Relaxed crystal structures

LiAuGa (P-62m), relaxed in r2SCAN:
{"group": "P-62m", "cell": {"a": 7.397, "c": 3.05}, "sites": [["Li", "3g", 0.6254, 0, 0.5], ["Ga", "3f", 0.2996, 0, 0], ["Au", "2c", "1/3", "2/3", 0], ["Au", "1b", 0, 0, 0.5]]}

NaAuGa (P-62m), relaxed in r2SCAN:
{"group": "P-62m", "cell": {"a": 6.794, "c": 4.412}, "sites": [["Na", "3g", 0.5711, 0, 0.5], ["Ga", "3f", 0.2385, 0, 0], ["Au", "2c", "1/3", "2/3", 0], ["Au", "1b", 0, 0, 0.5]]}

AuCdGa (P-62m), relaxed in r2SCAN:
{"group": "P-62m", "cell": {"a": 7.35, "c": 3.661}, "sites": [["Cd", "3g", 0.6122, 0, 0.5], ["Ga", "3f", 0.273, 0, 0], ["Au", "2c", "1/3", "2/3", 0], ["Au", "1b", 0, 0, 0.5]]}

ScAuGa (P-62m), relaxed in r2SCAN:
{"group": "P-62m", "cell": {"a": 7.294, "c": 3.555}, "sites": [["Sc", "3g", 0.6071, 0, 0.5], ["Ga", "3f", 0.272, 0, 0], ["Au", "2c", "1/3", "2/3", 0], ["Au", "1b", 0, 0, 0.5]]}

MnAuGa (P-62m), relaxed in r2SCAN:
{"group": "P-62m", "cell": {"a": 7.319, "c": 3.217}, "sites": [["Mn", "3g", 0.6205, 0, 0.5], ["Ga", "3f", 0.2883, 0, 0], ["Au", "2c", "1/3", "2/3", 0], ["Au", "1b", 0, 0, 0.5]]}
